Relaxed structures from a DFT study of Ta(NH3)F adsorbed on N-terminated ε-TaN(10-11)

They can include metastable forms and reference structures, such as a clean host or a free molecule. Learned potentials proposed many of the starting structures, and made any amorphous part.

A slab (FH3N49Ta49), relaxed in rev-vdW-DF2 with the first 56 atoms held:
102
Lattice="10.7408 0 0 0 10.4199 0 0 0 25" pbc="T T F"
N 3.712 1.023 6
N 9.083 3.628 6
N 3.712 6.233 6
N 9.083 8.838 6
Ta 5.541 0 6.553
Ta 0.17 2.605 6.553
Ta 5.541 5.21 6.553
Ta 0.17 7.815 6.553
Ta 2.224 0 6.961
N 7.594 0.559 6.961
Ta 7.594 2.605 6.961
N 2.224 3.164 6.961
Ta 2.224 5.21 6.961
N 7.594 5.769 6.961
Ta 7.594 7.815 6.961
N 2.224 8.374 6.961
Ta 9.648 0 7.369
Ta 4.277 2.605 7.369
Ta 9.648 5.21 7.369
Ta 4.277 7.815 7.369
N 0.735 1.023 7.922
N 6.106 3.628 7.922
N 0.735 6.233 7.922
N 6.106 8.838 7.922
N 5.292 1.023 8.447
N 10.662 3.628 8.447
N 5.292 6.233 8.447
N 10.662 8.838 8.447
Ta 7.12 0 9
Ta 1.75 2.605 9
Ta 7.12 5.21 9
Ta 1.75 7.815 9
Ta 3.803 0 9.408
N 9.174 0.559 9.408
Ta 9.174 2.605 9.408
N 3.803 3.164 9.408
Ta 3.803 5.21 9.408
N 9.174 5.769 9.408
Ta 9.174 7.815 9.408
N 3.803 8.374 9.408
Ta 0.486 0 9.816
Ta 5.857 2.605 9.816
Ta 0.486 5.21 9.816
Ta 5.857 7.815 9.816
N 2.315 1.023 10.369
N 7.685 3.628 10.369
N 2.315 6.233 10.369
N 7.685 8.838 10.369
N 6.872 1.023 10.894
N 1.501 3.628 10.894
N 6.872 6.233 10.894
N 1.501 8.838 10.894
Ta 8.7 0 11.447
Ta 3.33 2.605 11.447
Ta 8.7 5.21 11.447
Ta 3.33 7.815 11.447
N 0.017 5.774 11.839
Ta 0.013 7.809 11.846
Ta 5.399 10.393 11.848
N 0.013 0.554 11.858
Ta 0.025 2.596 11.861
N 5.384 3.161 11.854
Ta 5.38 5.204 11.86
N 5.381 8.354 11.863
Ta 2.074 0.001 12.262
Ta 7.438 2.603 12.272
Ta 2.067 5.204 12.272
Ta 7.431 7.815 12.269
N 3.921 1.008 12.785
N 9.271 3.632 12.795
N 3.885 6.232 12.806
N 9.266 8.838 12.807
N 3.069 3.583 13.342
N 8.391 6.219 13.34
N 3.048 8.821 13.317
N 8.421 1.011 13.35
Ta 10.344 0.03 13.939
Ta 4.998 2.577 13.925
Ta 10.28 5.269 13.89
Ta 4.968 7.785 13.945
Ta 1.493 7.854 14.234
N 1.657 0.569 14.331
Ta 1.544 2.581 14.276
N 7.015 3.178 14.336
Ta 6.848 5.188 14.288
N 1.589 5.811 14.29
N 6.99 8.385 14.325
Ta 6.883 10.398 14.271
Ta 3.732 0.02 14.592
Ta 9.127 2.664 14.588
Ta 9.091 7.847 14.603
Ta 3.668 5.153 14.688
N 5.388 0.956 15.159
N 5.354 6.141 15.172
N 0.021 8.817 15.165
N 0.048 3.669 15.296
Ta 1.242 4.984 16.234
H 0.888 7.782 17.008
N 1.428 6.987 17.385
H 2.409 7.289 17.45
F 1.321 4.28 18.011
H 1.096 6.788 18.337

A slab (FH3N49Ta49), relaxed in rev-vdW-DF2 with the first 56 atoms held:
102
Lattice="10.7408 0 0 0 10.4199 0 0 0 25" pbc="T T F"
N 3.712 1.023 6
N 9.083 3.628 6
N 3.712 6.233 6
N 9.083 8.838 6
Ta 5.541 0 6.553
Ta 0.17 2.605 6.553
Ta 5.541 5.21 6.553
Ta 0.17 7.815 6.553
Ta 2.224 0 6.961
N 7.594 0.559 6.961
Ta 7.594 2.605 6.961
N 2.224 3.164 6.961
Ta 2.224 5.21 6.961
N 7.594 5.769 6.961
Ta 7.594 7.815 6.961
N 2.224 8.374 6.961
Ta 9.648 0 7.369
Ta 4.277 2.605 7.369
Ta 9.648 5.21 7.369
Ta 4.277 7.815 7.369
N 0.735 1.023 7.922
N 6.106 3.628 7.922
N 0.735 6.233 7.922
N 6.106 8.838 7.922
N 5.292 1.023 8.447
N 10.662 3.628 8.447
N 5.292 6.233 8.447
N 10.662 8.838 8.447
Ta 7.12 0 9
Ta 1.75 2.605 9
Ta 7.12 5.21 9
Ta 1.75 7.815 9
Ta 3.803 0 9.408
N 9.174 0.559 9.408
Ta 9.174 2.605 9.408
N 3.803 3.164 9.408
Ta 3.803 5.21 9.408
N 9.174 5.769 9.408
Ta 9.174 7.815 9.408
N 3.803 8.374 9.408
Ta 0.486 0 9.816
Ta 5.857 2.605 9.816
Ta 0.486 5.21 9.816
Ta 5.857 7.815 9.816
N 2.315 1.023 10.369
N 7.685 3.628 10.369
N 2.315 6.233 10.369
N 7.685 8.838 10.369
N 6.872 1.023 10.894
N 1.501 3.628 10.894
N 6.872 6.233 10.894
N 1.501 8.838 10.894
Ta 8.7 0 11.447
Ta 3.33 2.605 11.447
Ta 8.7 5.21 11.447
Ta 3.33 7.815 11.447
N 5.378 3.152 11.847
Ta 5.386 5.194 11.85
N 0.02 5.771 11.848
Ta 5.396 10.396 11.849
N 0.013 0.562 11.86
Ta 0.022 2.603 11.866
Ta 0.019 7.806 11.857
N 5.38 8.357 11.859
Ta 2.071 -0.001 12.268
Ta 7.428 2.598 12.26
Ta 2.074 5.203 12.281
Ta 7.435 7.822 12.264
N 3.913 1.01 12.786
N 9.253 3.629 12.787
N 3.901 6.219 12.809
N 9.271 8.841 12.804
N 8.415 1.01 13.34
N 3.056 3.59 13.337
N 8.399 6.226 13.331
N 3.04 8.813 13.335
Ta 10.34 0.037 13.941
Ta 4.979 2.593 13.919
Ta 10.267 5.253 13.899
Ta 4.989 7.803 13.938
N 1.655 0.577 14.342
Ta 1.546 2.595 14.317
N 6.99 3.158 14.338
Ta 6.87 5.182 14.26
N 1.628 5.825 14.336
Ta 1.48 7.862 14.285
N 7.002 8.4 14.324
Ta 6.87 10.413 14.272
Ta 3.724 0.028 14.593
Ta 9.062 2.658 14.582
Ta 9.09 7.858 14.604
Ta 3.724 5.166 14.669
N 5.418 6.175 15.138
N 5.379 0.969 15.166
N 10.735 8.836 15.17
N 10.681 3.646 15.35
Ta 1.221 4.868 16.13
F 3.136 5.419 16.744
H 0.984 3.178 18.327
N 0.999 4.205 18.329
H 0.146 4.526 18.798
H 1.802 4.498 18.895

A slab (FH3N49Ta49), relaxed in rev-vdW-DF2 with the first 56 atoms held:
102
Lattice="10.7408 0 0 0 10.4199 0 0 0 25" pbc="T T F"
N 3.712 1.023 6
N 9.083 3.628 6
N 3.712 6.233 6
N 9.083 8.838 6
Ta 5.541 0 6.553
Ta 0.17 2.605 6.553
Ta 5.541 5.21 6.553
Ta 0.17 7.815 6.553
Ta 2.224 0 6.961
N 7.594 0.559 6.961
Ta 7.594 2.605 6.961
N 2.224 3.164 6.961
Ta 2.224 5.21 6.961
N 7.594 5.769 6.961
Ta 7.594 7.815 6.961
N 2.224 8.374 6.961
Ta 9.648 0 7.369
Ta 4.277 2.605 7.369
Ta 9.648 5.21 7.369
Ta 4.277 7.815 7.369
N 0.735 1.023 7.922
N 6.106 3.628 7.922
N 0.735 6.233 7.922
N 6.106 8.838 7.922
N 5.292 1.023 8.447
N 10.662 3.628 8.447
N 5.292 6.233 8.447
N 10.662 8.838 8.447
Ta 7.12 0 9
Ta 1.75 2.605 9
Ta 7.12 5.21 9
Ta 1.75 7.815 9
Ta 3.803 0 9.408
N 9.174 0.559 9.408
Ta 9.174 2.605 9.408
N 3.803 3.164 9.408
Ta 3.803 5.21 9.408
N 9.174 5.769 9.408
Ta 9.174 7.815 9.408
N 3.803 8.374 9.408
Ta 0.486 0 9.816
Ta 5.857 2.605 9.816
Ta 0.486 5.21 9.816
Ta 5.857 7.815 9.816
N 2.315 1.023 10.369
N 7.685 3.628 10.369
N 2.315 6.233 10.369
N 7.685 8.838 10.369
N 6.872 1.023 10.894
N 1.501 3.628 10.894
N 6.872 6.233 10.894
N 1.501 8.838 10.894
Ta 8.7 0 11.447
Ta 3.33 2.605 11.447
Ta 8.7 5.21 11.447
Ta 3.33 7.815 11.447
N 0.017 5.772 11.838
Ta 0.016 7.807 11.849
Ta 5.399 10.394 11.848
N 0.013 0.555 11.858
Ta 0.024 2.597 11.861
N 5.382 3.162 11.854
Ta 5.381 5.203 11.858
N 5.381 8.355 11.862
Ta 7.434 2.603 12.272
Ta 2.068 5.203 12.271
Ta 7.433 7.817 12.269
Ta 2.075 10.418 12.263
N 3.922 1.008 12.784
N 9.266 3.631 12.79
N 3.888 6.232 12.805
N 9.267 8.837 12.805
N 8.419 1.012 13.349
N 3.068 3.584 13.337
N 8.396 6.222 13.337
N 3.046 8.817 13.333
Ta 10.339 0.042 13.937
Ta 4.989 2.583 13.928
Ta 10.28 5.261 13.89
Ta 4.978 7.788 13.94
N 1.656 0.573 14.326
Ta 1.543 2.579 14.267
N 7.013 3.175 14.337
Ta 6.862 5.185 14.284
N 1.597 5.798 14.297
Ta 1.479 7.858 14.255
N 6.995 8.392 14.325
Ta 6.881 10.403 14.271
Ta 3.734 0.028 14.589
Ta 9.129 2.667 14.589
Ta 9.097 7.848 14.607
Ta 3.692 5.158 14.681
N 0.013 8.835 15.145
N 5.388 0.96 15.166
N 5.37 6.144 15.166
N 0.035 3.669 15.317
Ta 1.205 5.069 16.19
H 2.512 3.09 17.642
F 1.17 6.196 17.743
H 0.911 2.691 17.768
N 1.575 3.473 17.803
H 1.549 3.888 18.741

A slab (FH3N49Ta49), relaxed in rev-vdW-DF2 with the first 56 atoms held:
102
Lattice="10.7408 0 0 0 10.4199 0 0 0 25" pbc="T T F"
N 3.712 1.023 6
N 9.083 3.628 6
N 3.712 6.233 6
N 9.083 8.838 6
Ta 5.541 0 6.553
Ta 0.17 2.605 6.553
Ta 5.541 5.21 6.553
Ta 0.17 7.815 6.553
Ta 2.224 0 6.961
N 7.594 0.559 6.961
Ta 7.594 2.605 6.961
N 2.224 3.164 6.961
Ta 2.224 5.21 6.961
N 7.594 5.769 6.961
Ta 7.594 7.815 6.961
N 2.224 8.374 6.961
Ta 9.648 0 7.369
Ta 4.277 2.605 7.369
Ta 9.648 5.21 7.369
Ta 4.277 7.815 7.369
N 0.735 1.023 7.922
N 6.106 3.628 7.922
N 0.735 6.233 7.922
N 6.106 8.838 7.922
N 5.292 1.023 8.447
N 10.662 3.628 8.447
N 5.292 6.233 8.447
N 10.662 8.838 8.447
Ta 7.12 0 9
Ta 1.75 2.605 9
Ta 7.12 5.21 9
Ta 1.75 7.815 9
Ta 3.803 0 9.408
N 9.174 0.559 9.408
Ta 9.174 2.605 9.408
N 3.803 3.164 9.408
Ta 3.803 5.21 9.408
N 9.174 5.769 9.408
Ta 9.174 7.815 9.408
N 3.803 8.374 9.408
Ta 0.486 0 9.816
Ta 5.857 2.605 9.816
Ta 0.486 5.21 9.816
Ta 5.857 7.815 9.816
N 2.315 1.023 10.369
N 7.685 3.628 10.369
N 2.315 6.233 10.369
N 7.685 8.838 10.369
N 6.872 1.023 10.894
N 1.501 3.628 10.894
N 6.872 6.233 10.894
N 1.501 8.838 10.894
Ta 8.7 0 11.447
Ta 3.33 2.605 11.447
Ta 8.7 5.21 11.447
Ta 3.33 7.815 11.447
N 5.39 3.171 11.84
Ta 0.028 7.789 11.849
N 0.009 0.547 11.851
Ta 0.014 2.589 11.856
Ta 5.386 5.205 11.855
N 0.01 5.75 11.859
N 5.384 8.375 11.859
Ta 5.396 10.415 11.867
Ta 7.44 2.599 12.276
Ta 2.064 5.215 12.265
Ta 7.444 7.815 12.268
Ta 2.06 10.413 12.266
N 3.887 1.022 12.79
N 9.267 3.614 12.807
N 3.898 6.236 12.805
N 9.287 8.823 12.789
N 8.432 0.978 13.338
N 3.026 3.618 13.334
N 8.412 6.211 13.328
N 3.05 8.831 13.346
Ta 4.9 2.646 13.884
Ta 10.348 5.196 13.937
Ta 4.97 7.848 13.94
Ta 10.355 10.401 13.923
N 1.63 0.554 14.343
Ta 1.5 2.574 14.268
N 6.985 3.219 14.316
Ta 6.861 5.256 14.288
N 1.628 5.789 14.322
Ta 1.507 7.802 14.27
N 7.023 8.391 14.338
Ta 6.928 10.398 14.308
Ta 3.713 0.065 14.591
Ta 3.722 5.255 14.607
Ta 9.102 7.832 14.597
Ta 9.062 2.547 14.653
N 0.041 3.562 15.153
N 5.369 6.23 15.165
N 0.014 8.774 15.164
N 5.371 1.055 15.319
Ta 6.512 2.391 16.155
H 9.709 3.563 16.776
N 8.736 3.287 17.041
H 8.277 4.159 17.336
H 8.78 2.656 17.848
F 6.318 2.568 18.064

A slab (FH3N49Ta49), relaxed in rev-vdW-DF2 with the first 56 atoms held:
102
Lattice="10.7408 0 0 0 10.4199 0 0 0 25" pbc="T T F"
N 3.712 1.023 6
N 9.083 3.628 6
N 3.712 6.233 6
N 9.083 8.838 6
Ta 5.541 0 6.553
Ta 0.17 2.605 6.553
Ta 5.541 5.21 6.553
Ta 0.17 7.815 6.553
Ta 2.224 0 6.961
N 7.594 0.559 6.961
Ta 7.594 2.605 6.961
N 2.224 3.164 6.961
Ta 2.224 5.21 6.961
N 7.594 5.769 6.961
Ta 7.594 7.815 6.961
N 2.224 8.374 6.961
Ta 9.648 0 7.369
Ta 4.277 2.605 7.369
Ta 9.648 5.21 7.369
Ta 4.277 7.815 7.369
N 0.735 1.023 7.922
N 6.106 3.628 7.922
N 0.735 6.233 7.922
N 6.106 8.838 7.922
N 5.292 1.023 8.447
N 10.662 3.628 8.447
N 5.292 6.233 8.447
N 10.662 8.838 8.447
Ta 7.12 0 9
Ta 1.75 2.605 9
Ta 7.12 5.21 9
Ta 1.75 7.815 9
Ta 3.803 0 9.408
N 9.174 0.559 9.408
Ta 9.174 2.605 9.408
N 3.803 3.164 9.408
Ta 3.803 5.21 9.408
N 9.174 5.769 9.408
Ta 9.174 7.815 9.408
N 3.803 8.374 9.408
Ta 0.486 0 9.816
Ta 5.857 2.605 9.816
Ta 0.486 5.21 9.816
Ta 5.857 7.815 9.816
N 2.315 1.023 10.369
N 7.685 3.628 10.369
N 2.315 6.233 10.369
N 7.685 8.838 10.369
N 6.872 1.023 10.894
N 1.501 3.628 10.894
N 6.872 6.233 10.894
N 1.501 8.838 10.894
Ta 8.7 0 11.447
Ta 3.33 2.605 11.447
Ta 8.7 5.21 11.447
Ta 3.33 7.815 11.447
N 0.017 5.772 11.838
Ta 0.016 7.807 11.849
Ta 5.399 10.394 11.848
N 0.013 0.555 11.858
Ta 0.024 2.597 11.861
N 5.382 3.162 11.854
Ta 5.381 5.203 11.858
N 5.381 8.355 11.862
Ta 7.434 2.603 12.272
Ta 2.068 5.203 12.271
Ta 7.433 7.817 12.269
Ta 2.075 10.418 12.262
N 3.922 1.008 12.784
N 9.266 3.631 12.79
N 3.888 6.232 12.805
N 9.267 8.837 12.805
N 8.419 1.012 13.349
N 3.068 3.584 13.338
N 8.396 6.222 13.337
N 3.046 8.817 13.333
Ta 10.339 0.042 13.937
Ta 4.989 2.583 13.928
Ta 10.28 5.261 13.89
Ta 4.978 7.788 13.94
N 1.656 0.573 14.326
Ta 1.543 2.579 14.267
N 7.013 3.175 14.337
Ta 6.862 5.185 14.284
N 1.597 5.798 14.297
Ta 1.48 7.858 14.255
N 6.995 8.392 14.325
Ta 6.881 10.403 14.271
Ta 3.734 0.028 14.589
Ta 9.129 2.667 14.589
Ta 9.097 7.848 14.607
Ta 3.692 5.158 14.681
N 0.014 8.835 15.145
N 5.388 0.96 15.166
N 5.37 6.144 15.166
N 0.035 3.669 15.317
Ta 1.205 5.069 16.19
H 0.948 2.661 17.726
H 2.531 3.139 17.697
F 1.17 6.197 17.742
N 1.569 3.475 17.806
H 1.47 3.877 18.745
